Relaxed surfaces of MnCoP (Pnma)

Miller indices refer to the conventional cell with roughly a = 5.9 Å, b = 3.5 Å, c = 6.7 Å. A slab's termination, or an adsorbate's site, needn't be the most stable one. Unless it was free, the lattice is the bulk crystal's, which may come from another functional.

A (210) slab with C added as an adsorbate (1 C, 16 Co, 16 Mn and 16 P atoms, net moment 53.8 μB), relaxed in RPBE with the first 24 atoms held:
49
Lattice="6.7164 0 0 0 9.1489 0 0 0 22.3417" pbc="T T F"
P 5.853 2.227 5.892
P 4.222 6.801 5.892
Mn 4.545 4.359 6.157
Mn 5.53 8.934 6.157
Co 3.804 1.754 6.501
Co 6.27 6.328 6.501
Co 0.387 3.89 6.642
Co 2.971 8.464 6.642
Mn 1.147 1.325 6.954
P 2.499 3.448 7.033
Mn 2.212 5.9 6.954
P 0.859 8.022 7.033
P 4.177 0.344 8.167
P 5.897 4.919 8.167
Mn 5.566 2.453 8.389
Mn 4.509 7.027 8.389
Co 3.788 4.446 8.693
Co 6.287 9.021 8.693
Co 2.895 2.031 8.86
Co 0.463 6.605 8.86
Mn 1.143 4.003 9.226
Mn 2.215 8.577 9.226
P 0.823 1.552 9.446
P 2.535 6.127 9.446
P 4.188 3.013 10.42
P 5.889 7.591 10.393
Mn 4.49 0.564 10.602
Mn 5.576 5.14 10.613
Co 6.252 2.536 11.006
Co 3.811 7.118 10.978
Co 0.427 0.125 11.136
Co 2.941 4.688 11.15
Mn 2.215 2.122 11.459
Mn 1.142 6.688 11.465
P 0.83 4.227 11.662
P 2.526 8.804 11.662
P 5.831 1.072 12.77
P 4.186 5.731 12.769
Mn 5.572 7.792 12.868
Mn 4.502 3.275 13.044
Co 3.732 0.67 13.183
Co 6.291 5.201 13.296
Co 0.374 2.81 13.403
Co 2.898 7.406 13.35
Mn 1.152 0.206 13.682
Mn 2.181 4.793 13.705
P 2.489 2.318 13.951
P 0.848 6.935 13.956
C 5.872 3.761 14.281

A (210) slab with O added as an adsorbate (16 Co, 16 Mn, 1 O and 16 P atoms, net moment 48.8 μB), relaxed in RPBE with the first 24 atoms held:
49
Lattice="6.7164 0 0 0 9.1489 0 0 0 22.3417" pbc="T T F"
P 5.853 2.227 5.892
P 4.222 6.801 5.892
Mn 4.545 4.359 6.157
Mn 5.53 8.934 6.157
Co 3.804 1.754 6.501
Co 6.27 6.328 6.501
Co 0.387 3.89 6.642
Co 2.971 8.464 6.642
Mn 1.147 1.325 6.954
P 2.499 3.448 7.033
Mn 2.212 5.9 6.954
P 0.859 8.022 7.033
P 4.177 0.344 8.167
P 5.897 4.919 8.167
Mn 5.566 2.453 8.389
Mn 4.509 7.027 8.389
Co 3.788 4.446 8.693
Co 6.287 9.021 8.693
Co 2.895 2.031 8.86
Co 0.463 6.605 8.86
Mn 1.143 4.003 9.226
Mn 2.215 8.577 9.226
P 0.823 1.552 9.446
P 2.535 6.127 9.446
P 4.144 3.02 10.436
P 5.895 7.586 10.392
Mn 4.486 0.544 10.572
Mn 5.579 5.129 10.608
Co 6.205 2.525 10.998
Co 3.821 7.115 10.974
Co 0.42 0.136 11.119
Co 2.937 4.724 11.156
Mn 2.198 2.173 11.471
Mn 1.128 6.689 11.486
P 2.524 8.823 11.632
P 0.832 4.223 11.663
P 5.851 1.088 12.763
P 4.199 5.762 12.783
Mn 5.576 7.807 12.884
Mn 4.519 3.326 13.043
Co 3.748 0.706 13.125
Co 6.313 5.202 13.286
Co 2.902 7.442 13.334
Co 0.406 2.852 13.389
Mn 1.181 0.233 13.643
Mn 2.208 4.833 13.692
P 2.492 2.342 13.905
P 0.859 6.94 13.949
O 5.793 3.746 14.37

A (210) slab (16 Co, 16 Mn and 16 P atoms, net moment 54.7 μB), relaxed in RPBE with the first 24 atoms held:
48
Lattice="6.7164 0 0 0 9.1489 0 0 0 22.3417" pbc="T T F"
P 5.853 2.227 5.892
P 4.222 6.801 5.892
Mn 4.545 4.359 6.157
Mn 5.53 8.934 6.157
Co 3.804 1.754 6.501
Co 6.27 6.328 6.501
Co 0.387 3.89 6.642
Co 2.971 8.464 6.642
Mn 1.147 1.325 6.954
P 2.499 3.448 7.033
Mn 2.212 5.9 6.954
P 0.859 8.022 7.033
P 4.177 0.344 8.167
P 5.897 4.919 8.167
Mn 5.566 2.453 8.389
Mn 4.509 7.027 8.389
Co 3.788 4.446 8.693
Co 6.287 9.021 8.693
Co 2.895 2.031 8.86
Co 0.463 6.605 8.86
Mn 1.143 4.003 9.226
Mn 2.215 8.577 9.226
P 0.823 1.552 9.446
P 2.535 6.127 9.446
P 4.181 3.02 10.395
P 5.895 7.596 10.397
Mn 4.502 0.57 10.614
Mn 5.573 5.143 10.616
Co 6.252 2.542 10.983
Co 3.824 7.115 10.982
Co 0.43 0.128 11.148
Co 2.93 4.701 11.147
Mn 2.205 2.123 11.452
Mn 1.153 6.697 11.453
P 0.82 4.229 11.674
P 2.54 8.802 11.673
P 5.857 1.126 12.81
P 4.219 5.698 12.81
Mn 4.508 3.248 12.886
Mn 5.571 7.821 12.887
Co 3.745 0.682 13.197
Co 6.331 5.254 13.2
Co 0.446 2.819 13.341
Co 2.916 7.393 13.341
Mn 1.187 0.214 13.682
Mn 2.174 4.787 13.682
P 2.496 2.347 13.946
P 0.866 6.919 13.946
